Relaxed surfaces of HgAlGaLi2S5 (C2)

Miller indices refer to the conventional cell with roughly a = 12.0 Å, b = 5.6 Å, c = 12.6 Å, beta = 87.9°. A slab's termination, or an adsorbate's site, needn't be the most stable one. Unless it was free, the lattice is the bulk crystal's, which may come from another functional.

A (001) slab (2 Al, 2 Ga, 2 Hg, 4 Li and 10 S atoms), relaxed in r2SCAN with the first 8 atoms held:
20
Lattice="5.573 0 0 -2.7865 5.9884 0 0 0 26.0285" pbc="T T F"
Al -1.419 3.925 10.732
S 0.015 2.249 11.305
Li 4.235 0.329 11.924
S 2.801 4.399 12.456
Li 1.456 2.615 13.259
S 3.081 0.982 13.972
Hg -1.282 5.102 14.26
S 0.107 3.057 15.299
Li 4.146 2.499 7.436
S 0.281 1.058 7.65
Li 1.66 5.447 8.658
S 2.739 3.332 9.055
Al 1.293 1.589 9.52
S -0.211 5.779 10.179
Ga 4.109 1.482 15.888
S 2.565 5.502 16.356
Ga 1.378 3.569 17.168
S 2.894 1.974 17.702
Hg -1.204 5.407 17.964
S 0.455 4.186 19.087

A (301) slab (12 Al, 12 Ga, 12 Hg, 24 Li and 60 S atoms), relaxed in r2SCAN:
120
Lattice="5.573 0 0 0 39.27 0 0 0 24.0996" pbc="T T F"
S 0.51 27.04 6.765
S 0.166 11.096 6.942
S 0.327 18.97 6.867
S 0.025 7.459 7.04
S 0.056 30.729 7.014
S 0.178 38.359 7.049
S 5.357 22.929 7.151
S 5.432 3.435 7.327
Li 1.313 13.117 7.284
S 0.092 15.228 7.289
Li 1.352 24.661 7.286
Li 1.27 21.116 7.389
Li 1.232 32.731 7.548
S 5.541 34.835 7.512
Ga 1.128 17.175 7.634
Hg 0.969 1.288 7.663
Al 1.039 9.315 7.672
Ga 1.088 28.955 7.721
Hg 1.31 5.631 7.919
Al 1.126 36.624 7.969
Hg 4.426 26.311 8.3
Li 4.343 19.266 8.693
Li 4.318 11.192 8.87
S 3.098 13.283 8.87
Ga 4.204 15.218 9.021
S 2.959 17.149 8.996
Al 4.285 22.958 9.038
Li 4.278 7.377 9.13
S 2.868 24.762 9.149
Li 4.278 38.705 9.079
S 2.669 9.206 9.198
S 2.874 21.158 9.235
S 2.86 32.987 9.203
Ga 4.267 3.384 9.27
S 2.702 28.835 9.263
Hg 4.397 30.964 9.263
Al 4.162 34.752 9.325
S 2.894 36.699 9.26
S 2.945 1.494 9.402
S 3.118 5.303 9.479
Hg 1.469 13.086 10.713
S 0.06 19.449 10.816
Al 1.413 21.275 10.948
S 0.063 23.069 10.914
S 0.34 38.895 10.914
S 0.07 11.07 10.952
S 5.506 15.304 10.977
S 0.118 3.409 11.108
Al 1.439 9.307 11.124
Li 1.434 25.141 11.074
S 0.052 27.157 11.076
Ga 1.462 1.557 11.221
S 0.072 7.482 11.199
Ga 1.419 28.971 11.241
Li 1.481 32.976 11.211
S 5.413 34.919 11.197
Li 1.488 5.468 11.271
Hg 1.631 17.681 11.301
S 0.269 30.903 11.28
Li 1.502 36.735 11.329
Li 4.275 11.404 12.829
Li 4.289 19.407 12.77
S 3.055 25.239 12.82
Hg 4.417 38.461 12.799
S 2.859 9.39 12.9
Ga 4.249 15.315 12.878
S 2.626 21.223 12.902
Li 4.267 23.166 12.889
Ga 4.205 27.17 12.858
Al 4.226 7.564 12.976
S 2.904 13.463 12.992
S 2.838 28.985 13.024
Li 4.221 31.001 13.026
S 2.72 1.567 13.123
S 2.856 5.802 13.147
S 3.126 17.247 13.185
S 2.849 33.073 13.186
Al 4.199 34.867 13.152
S 2.847 36.693 13.283
Hg 4.256 3.786 13.387
S 0.332 11.569 14.62
S 0.159 15.378 14.697
Ga 1.481 13.488 14.83
S 0.107 19.443 14.84
Al 1.376 21.39 14.775
Hg 1.61 25.178 14.836
S 5.488 27.306 14.836
S 5.455 7.666 14.901
S 0.073 23.155 14.896
S 0.087 34.984 14.865
Li 1.492 9.494 14.97
Li 1.491 17.437 15.021
S 0.081 31.38 14.951
Ga 1.417 1.654 15.079
Al 1.498 33.184 15.061
S 0.173 38.993 15.103
S 0.312 3.589 15.229
Li 1.531 5.68 15.23
Li 1.556 36.876 15.406
Hg 1.64 29.831 15.799
Al 3.913 19.518 16.131
Hg 4.096 11.241 16.181
Al 3.826 7.557 16.428
Hg 3.755 15.584 16.437
Ga 3.875 27.187 16.379
Ga 3.914 38.967 16.465
S 2.755 21.307 16.588
Li 4.019 23.411 16.552
Li 4.057 35.026 16.711
S 2.878 1.644 16.811
Li 4.1 3.755 16.816
S 2.645 13.437 16.773
Li 4.139 31.48 16.814
S 2.57 33.213 16.949
S 2.811 9.413 17.059
S 2.965 17.783 17.05
S 2.842 25.413 17.086
S 2.952 5.776 17.158
S 3.114 37.171 17.233
S 3.297 29.102 17.334

A (001) slab (2 Al, 2 Ga, 2 Hg, 4 Li and 10 S atoms), relaxed in r2SCAN with the first 7 atoms held:
20
Lattice="5.573 0 0 -2.7865 5.9884 0 0 0 25.7028" pbc="T T F"
S -0.2 5.764 11.166
Al -1.419 3.925 11.733
S 0.015 2.249 12.307
Li 4.235 0.329 12.925
S 2.801 4.399 13.457
Li 1.456 2.615 14.26
S 3.081 0.982 14.973
S 0.447 4.495 7.04
Hg -1.183 5.946 7.694
Li -1.071 2.975 8.016
S -0.025 1.11 8.93
Li 1.371 5.076 9.237
S 2.839 3.258 9.993
Al 1.375 1.621 10.622
Hg -1.36 5.192 15.299
S 0.05 3.038 16.272
Ga 4.175 1.253 16.918
Ga 1.82 3.479 17.531
S 2.752 5.508 17.57
S 2.908 1.945 18.64

A (111) slab (6 Al, 6 Ga, 6 Hg, 12 Li and 30 S atoms), relaxed in r2SCAN with the first 20 atoms held:
60
Lattice="6.605 0 0 -2.7587 13.5073 0 0 0 27.5508" pbc="T T F"
Hg -0.238 2.615 11.784
Li -1.489 8.952 11.942
S 2.807 9.599 12.14
S 4.008 3.114 12.277
Li 4.113 5.501 12.773
S 1.801 6.228 12.94
Hg 2.815 11.875 13.027
S 0.375 12.987 13.024
Ga 3.179 1.65 13.74
Al 1.806 8.36 13.719
S 1.03 2.41 14.138
S -0.319 9.109 14.065
Li 0.862 4.821 14.718
Li -0.595 11.457 14.725
S 5.281 5.737 14.864
S 3.845 12.404 15.2
Ga -0.109 1.084 15.612
Al -1.465 7.86 15.575
S 2.959 8.508 15.677
S 4.294 1.788 15.767
S 6.258 1.166 7.265
S 4.975 7.788 7.323
Li 0.647 7.419 7.521
Hg 1.813 0.988 8.075
S 4.026 4.378 8.129
S 2.554 11.111 8.111
Li -0.527 3.434 8.306
Hg -1.917 9.908 8.501
Al 4.153 6.407 8.922
Ga 2.817 13.152 8.868
S 2.039 7.294 9.378
S 3.548 0.646 9.618
Li 3.277 3.261 10.026
Li 1.771 9.699 9.977
S 0.998 3.905 10.11
S -0.426 10.556 10.401
Al 0.851 6.049 10.859
S -1.315 6.699 10.929
Ga -0.539 12.694 10.95
S -2.707 13.476 10.936
Hg 3.965 4.436 16.444
Li 2.765 10.787 16.628
S 0.424 11.414 16.845
S 1.624 4.909 16.96
Li 1.81 7.224 17.617
S -0.54 8.054 17.636
S 0.838 1.294 17.704
Hg 3.329 0.004 18.011
Ga 0.847 3.464 18.487
Al -0.566 10.164 18.463
S 3.912 10.968 18.834
S 5.29 4.279 18.877
Li 4.939 6.758 19.32
Li 3.66 13.344 19.338
Al 2.463 9.508 19.746
Ga 3.866 2.836 19.81
S 2.779 7.42 19.803
S 4.338 0.721 20.11
S 0.564 10.4 20.357
S 1.898 3.506 20.467

A (112) slab (6 Al, 6 Ga, 6 Hg, 12 Li and 30 S atoms), relaxed in r2SCAN with the first 20 atoms held:
60
Lattice="6.605 0 0 1.4952 16.0351 0 0 0 24.4503" pbc="T T F"
S 2.959 9.468 11.041
S 5.281 6.581 11.078
Al 5.14 8.818 11.133
S 3.134 0.058 11.158
Ga 3.179 2.344 11.204
Li 0.862 5.661 11.208
Li 2.765 11.919 11.31
S 7.06 12.595 11.31
S 1.03 3.187 11.362
Hg 7.069 15.032 11.489
Hg 4.015 5.815 13.023
S 4.294 3.072 13.102
Li 1.762 8.864 13.12
S 6.055 9.608 13.065
Ga 6.496 2.353 13.161
Al 6.06 11.875 13.183
Li 3.659 15.131 13.234
S 1.656 6.438 13.347
S 3.935 12.693 13.294
S 6.603 0.141 13.409
S 1.034 3.5 7.023
S 5.25 6.334 6.992
S 6.974 12.915 7.023
S 2.685 9.451 7.257
S 4.846 15.998 7.346
Li 3.103 2.427 7.449
Li 4.967 8.613 7.472
Al 0.521 5.574 7.603
Hg 2.507 11.81 7.811
Ga 6.747 14.913 7.763
Hg 6.404 2.748 9.012
S 0.059 0.005 9.107
Li 4.169 5.765 9.059
S 1.866 6.48 9.132
Al 1.804 8.765 9.187
Li 6.03 11.983 9.187
Ga 3.739 15.241 9.187
S 6.27 9.559 9.302
S 4.039 3.328 9.395
S 3.876 13.039 9.455
S 2.981 9.687 15.026
S 7.204 12.592 15.017
S 0.81 3.188 15.105
Al 2.787 11.92 15.081
Ga 0.874 5.493 15.215
S 4.757 15.727 15.296
S 5.299 6.302 15.353
Li 7.043 15.073 15.431
Hg 3.177 2.118 15.598
Li 5.093 8.808 15.597
Hg 1.272 9.368 16.63
Ga 3.903 5.189 16.7
Al 3.277 14.869 16.696
Li 5.824 11.759 17.019
S 3.574 12.715 17.04
Li 6.42 2.132 17.066
S 1.948 6.11 17.096
S 1.557 15.871 17.409
S 4.307 3.214 17.519
S 5.879 9.508 17.732
